Relaxed structures: Pt(111) on Sb2O3(100) (valentinite structure)

The metal film is strained to fit the substrate, and the learned potential PET-MAD placed it. DFT then relaxed the substrate's upper half and the film's two nearest planes, with the rest of the film rigid.

The strained film alone (40 Pt atoms), relaxed in r2SCAN+rVV10:
40
Lattice="0 5.3895 0 -12.3666 0 0 0 0 29.2118" pbc="T T F"
Pt -0.602 0.683 16.849
Pt -8.171 0.798 16.845
Pt -10.572 2.079 16.818
Pt -8.171 3.494 16.845
Pt -10.571 4.774 16.818
Pt -5.752 2.235 16.893
Pt -0.595 3.376 16.856
Pt -5.74 4.929 16.896
Pt -3.321 0.966 16.964
Pt -3.286 3.662 16.972
Pt -11.56 0.563 19.143
Pt -1.681 1.639 19.111
Pt -9.122 2.07 19.148
Pt -11.557 3.257 19.148
Pt -1.677 4.333 19.127
Pt -9.121 4.765 19.149
Pt -6.684 0.888 19.162
Pt -4.22 2.458 19.196
Pt -6.684 3.583 19.16
Pt -4.217 5.152 19.196
Pt -2.644 0.084 21.393
Pt -10.064 0.623 21.393
Pt -5.117 1.162 21.393
Pt -0.171 1.701 21.393
Pt -7.591 2.24 21.393
Pt -2.644 2.779 21.393
Pt -10.064 3.318 21.393
Pt -5.117 3.857 21.393
Pt -0.171 4.396 21.393
Pt -7.591 4.934 21.393
Pt -0.995 0.263 23.66
Pt -8.415 0.802 23.66
Pt -3.469 1.341 23.66
Pt -10.888 1.88 23.66
Pt -5.942 2.419 23.66
Pt -0.995 2.958 23.66
Pt -8.415 3.497 23.66
Pt -3.469 4.036 23.66
Pt -10.888 4.575 23.66
Pt -5.942 5.114 23.66

The substrate's slab alone (24 O and 16 Sb atoms), relaxed in r2SCAN+rVV10:
40
Lattice="0 5.3895 0 -12.3666 0 0 0 0 29.2118" pbc="T T F"
Sb -10.75 0.977 5.501
Sb -7.805 3.672 5.5
O -6.862 1.998 6.046
O -11.693 4.693 6.047
O -9.131 0.167 6.309
O -9.425 2.862 6.309
O -11.635 1.888 7.042
O -6.919 4.584 7.04
Sb -7.651 0.999 7.525
Sb -10.904 3.694 7.527
Sb -1.578 1.716 7.853
Sb -4.608 4.412 7.855
O -5.47 0.794 8.401
O -0.717 3.489 8.399
O -3.081 2.593 8.913
O -3.106 5.287 8.916
O -0.725 0.786 9.392
O -5.461 3.481 9.393
Sb -4.608 1.731 9.948
Sb -1.575 4.426 9.948
Sb -10.748 0.967 10.378
Sb -7.805 3.66 10.38
O -6.918 1.918 10.925
O -11.635 4.613 10.921
O -9.229 0.095 11.397
O -9.325 2.79 11.396
O -11.656 1.887 11.918
O -6.899 4.579 11.922
Sb -7.726 0.972 12.475
Sb -10.826 3.668 12.471
Sb -1.46 1.678 12.742
Sb -4.728 4.371 12.743
O -5.45 0.791 13.238
O -0.74 3.488 13.235
O -2.94 2.514 13.966
O -3.25 5.209 13.968
O -0.684 0.675 14.227
O -5.504 3.368 14.229
Sb -4.554 1.7 14.778
Sb -1.634 4.396 14.777

The strained film alone (40 Pt atoms), relaxed in r2SCAN+rVV10:
40
Lattice="0 5.3895 0 -12.3666 0 0 0 0 29.2118" pbc="T T F"
Pt -0.737 0.103 16.692
Pt -8.157 0.642 16.692
Pt -3.211 1.181 16.692
Pt -10.63 1.72 16.692
Pt -5.684 2.258 16.692
Pt -0.737 2.797 16.692
Pt -8.157 3.336 16.692
Pt -3.211 3.875 16.692
Pt -10.63 4.414 16.692
Pt -5.684 4.953 16.692
Pt -11.528 0.379 18.959
Pt -6.581 0.918 18.959
Pt -1.635 1.457 18.959
Pt -9.055 1.995 18.959
Pt -4.108 2.534 18.959
Pt -11.528 3.073 18.959
Pt -6.581 3.612 18.959
Pt -1.635 4.151 18.959
Pt -9.055 4.69 18.959
Pt -4.108 5.229 18.959
Pt -2.507 0.085 21.193
Pt -9.927 0.624 21.193
Pt -4.98 1.163 21.193
Pt -0.034 1.702 21.193
Pt -7.454 2.241 21.193
Pt -2.507 2.78 21.193
Pt -9.927 3.319 21.193
Pt -4.98 3.858 21.193
Pt -0.034 4.397 21.193
Pt -7.454 4.936 21.193
Pt -0.858 0.265 23.46
Pt -8.278 0.804 23.46
Pt -3.332 1.343 23.46
Pt -10.752 1.882 23.46
Pt -5.805 2.421 23.46
Pt -0.858 2.96 23.46
Pt -8.278 3.499 23.46
Pt -3.332 4.038 23.46
Pt -10.752 4.577 23.46
Pt -5.805 5.116 23.46
